Relaxed crystal structures

Sr11Ag4In9 (Cmmm), relaxed in r2SCAN:
{"group": "Cmmm", "cell": {"a": 15.791, "b": 23.728, "c": 3.97}, "sites": [["Sr", "2a", 0, 0, 0], ["Sr", "4g", 0.3065, 0, 0], ["Sr", "4i", 0, 0.1634, 0], ["Sr", "4i", 0, 0.3737, 0], ["Sr", "8p", 0.2328, 0.1755, 0], ["Ag", "8q", 0.1572, 0.3959, 0.5], ["In", "2c", 0.5, 0, 0.5], ["In", "8q", 0.0989, 0.2705, 0.5], ["In", "8q", 0.1518, 0.0682, 0.5]]}

DyAg2In (Fm-3m), relaxed in r2SCAN:
{"group": "Fm-3m", "cell": {"a": 6.93}, "sites": [["Dy", "4a", 0, 0, 0], ["Ag", "8c", 0.25, 0.25, 0.25], ["In", "4b", 0.5, 0.5, 0.5]]}

Tm2AgIn (P4/mmm), relaxed in r2SCAN:
{"group": "P4/mmm", "cell": {"a": 3.581, "c": 7.457}, "sites": [["Tm", "2g", 0, 0, 0.2347], ["Ag", "1c", 0.5, 0.5, 0], ["In", "1d", 0.5, 0.5, 0.5]]}

CeAg2In (Fm-3m), relaxed in r2SCAN:
{"group": "Fm-3m", "cell": {"a": 7.136}, "sites": [["Ce", "4a", 0, 0, 0], ["Ag", "8c", 0.25, 0.25, 0.25], ["In", "4b", 0.5, 0.5, 0.5]]}

DyAg2In (Fm-3m), relaxed in PBEsol:
{"group": "Fm-3m", "cell": {"a": 6.864}, "sites": [["Dy", "4a", 0, 0, 0], ["Ag", "8c", 0.25, 0.25, 0.25], ["In", "4b", 0.5, 0.5, 0.5]]}

Ag (Pm-3m), no spin, relaxed in r2SCAN:
{"group": "Pm-3m", "cell": {"a": 8.179}, "sites": [["Ag", "1b", 0.5, 0.5, 0.5], ["Ag", "3c", 0, 0.5, 0.5], ["Ag", "3d", 0.5, 0, 0], ["Ag", "12i", 0, 0.2467, 0.2467], ["Ag", "12j", 0.5, 0.2494, 0.2494]]}

Na3AgIn2 (Fd-3m), relaxed in r2SCAN:
{"group": "Fd-3m", "origin": 2, "cell": {"a": 13.656}, "sites": [["Na", "48f", 0.42, 0.125, 0.125], ["Ag", "16c", 0, 0, 0], ["In", "32e", 0.2072, 0.2072, 0.2072]]}

AgIn2 (I4/mcm), relaxed in r2SCAN:
{"group": "I4/mcm", "cell": {"a": 6.895, "c": 5.658}, "sites": [["Ag", "4a", 0, 0, 0.25], ["In", "8h", 0.1548, 0.6548, 0]]}
